Relaxed point defects in RuSi (Pm-3m)

Each is one defect in a periodic cell, named by the atoms that it adds and removes. Nearby atoms may have rearranged, and its site needn't be the most stable one. Unless it was free, the lattice is the bulk crystal's, which may come from another functional.

W in place of one Ru atom (Ru31Si32W), relaxed in PBEsol:
64
Lattice="5.8198 -5.8198 -5.8198 5.8198 5.8198 -5.8198 5.8198 5.8198 5.8198" pbc="T T T"
Ru 8.719 0 -8.719
Si 7.27 -1.455 -7.27
Si 7.27 1.455 -7.27
Si 10.189 1.45 -7.274
Ru 5.82 -2.856 -5.82
Ru 5.82 0 -5.82
Ru 8.73 0 -5.82
Ru 5.82 2.856 -5.82
Ru 8.741 2.899 -5.82
Ru 11.64 2.91 -5.82
Si 4.364 -4.364 -4.364
Si 4.37 -1.455 -4.37
Si 7.27 -1.455 -4.37
Si 4.37 1.455 -4.37
Si 7.27 1.455 -4.37
Si 10.189 1.45 -4.365
Si 4.364 4.364 -4.364
Si 7.276 4.364 -4.364
Si 10.185 4.37 -4.37
Si 13.094 4.37 -4.37
Ru 2.91 -2.91 -2.91
Ru 5.82 -2.899 -2.899
Ru 2.921 0 -2.921
Ru 5.82 0 -2.91
Ru 8.719 0 -2.921
Ru 2.91 2.91 -2.91
Ru 5.82 2.899 -2.899
Ru 8.73 2.91 -2.91
Ru 11.64 2.921 -2.921
Ru 5.82 5.82 -2.856
Ru 8.741 5.82 -2.899
Ru 11.64 5.82 -2.91
Si 1.456 -1.456 -1.456
Si 4.365 -1.45 -1.45
Si 7.274 -1.45 -1.45
Si 1.456 1.456 -1.456
Si 4.365 1.45 -1.45
Si 7.274 1.45 -1.45
Si 10.184 1.456 -1.456
Si 4.37 4.37 -1.455
Si 7.27 4.37 -1.455
Si 10.189 4.365 -1.45
Si 7.27 7.27 -1.455
Si 10.189 7.274 -1.45
W 0 0 0
Ru 2.964 0 0
Ru 5.82 0 0
Ru 8.676 0 0
Ru 2.921 2.921 0
Ru 5.82 2.91 0
Ru 8.719 2.921 0
Ru 5.82 5.82 0
Ru 8.73 5.82 0
Ru 8.719 8.719 0
Si 1.456 1.456 1.456
Si 4.365 1.45 1.45
Si 7.274 1.45 1.45
Si 4.37 4.37 1.455
Si 7.27 4.37 1.455
Si 7.27 7.27 1.455
Ru 2.91 2.91 2.91
Ru 5.82 2.899 2.899
Ru 5.82 5.82 2.856
Si 4.364 4.364 4.364

W in place of one Si atom (Ru32Si31W), relaxed in PBEsol:
64
Lattice="5.8198 -5.8198 -5.8198 5.8198 5.8198 -5.8198 5.8198 5.8198 5.8198" pbc="T T T"
Ru 8.731 0.001 -8.731
Si 7.275 1.455 -7.275
Si 10.167 1.455 -7.258
Ru 5.821 -0.001 -5.819
Ru 8.729 -0.001 -5.819
Ru 5.821 2.911 -5.819
Ru 8.729 2.911 -5.819
Ru 11.641 2.909 -5.821
Si 7.275 -1.444 -4.365
Si 4.365 1.455 -4.365
Si 7.275 1.455 -4.365
Si 10.185 1.455 -4.365
Si 10.202 4.348 -4.365
Si 7.275 4.354 -4.365
Si 13.095 4.365 -4.365
Ru 2.911 -2.911 -2.911
Ru 5.797 -2.888 -2.888
Ru 2.909 0.001 -2.908
Ru 5.821 -0.001 -2.911
Ru 8.729 -0.001 -2.911
Ru 2.909 2.909 -2.908
Ru 5.821 2.911 -2.911
Ru 8.729 2.911 -2.911
Ru 11.641 2.909 -2.908
Ru 5.797 5.797 -2.888
Ru 8.752 5.797 -2.888
Ru 11.638 5.821 -2.911
Si 4.365 -1.455 -1.455
Si 4.382 1.455 -1.472
Si 7.275 1.455 -1.455
Si 10.167 1.455 -1.472
Si 4.365 4.365 -1.455
Si 10.185 4.365 -1.455
Si 13.095 4.382 -1.472
Si 7.275 -1.438 -1.438
Si 7.275 4.348 -1.438
Si 7.275 7.275 -1.444
Si 10.202 7.275 -1.438
Ru 2.932 -0.022 -0.022
Ru 5.818 0.001 0.001
Ru 8.731 0.001 0.001
Ru 2.932 2.932 -0.022
Ru 5.818 2.909 0.001
Ru 8.731 2.909 0.001
Ru 11.617 2.932 -0.022
Ru 5.821 5.821 -0.001
Ru 8.729 5.821 -0.001
Ru 8.729 8.729 -0.001
W 1.455 1.455 1.455
Si 4.376 1.455 1.455
Si 7.275 1.455 1.455
Si 10.174 1.455 1.455
Si 4.382 4.382 1.455
Si 7.275 4.365 1.455
Si 10.167 4.382 1.455
Si 7.275 7.275 1.455
Si 10.167 10.167 1.455
Ru 2.932 2.932 2.932
Ru 5.818 2.909 2.909
Ru 5.821 5.821 2.911
Si 7.275 4.348 4.348
Si 4.365 4.365 4.365
Si 7.275 7.275 4.354
Ru 5.797 5.797 5.797
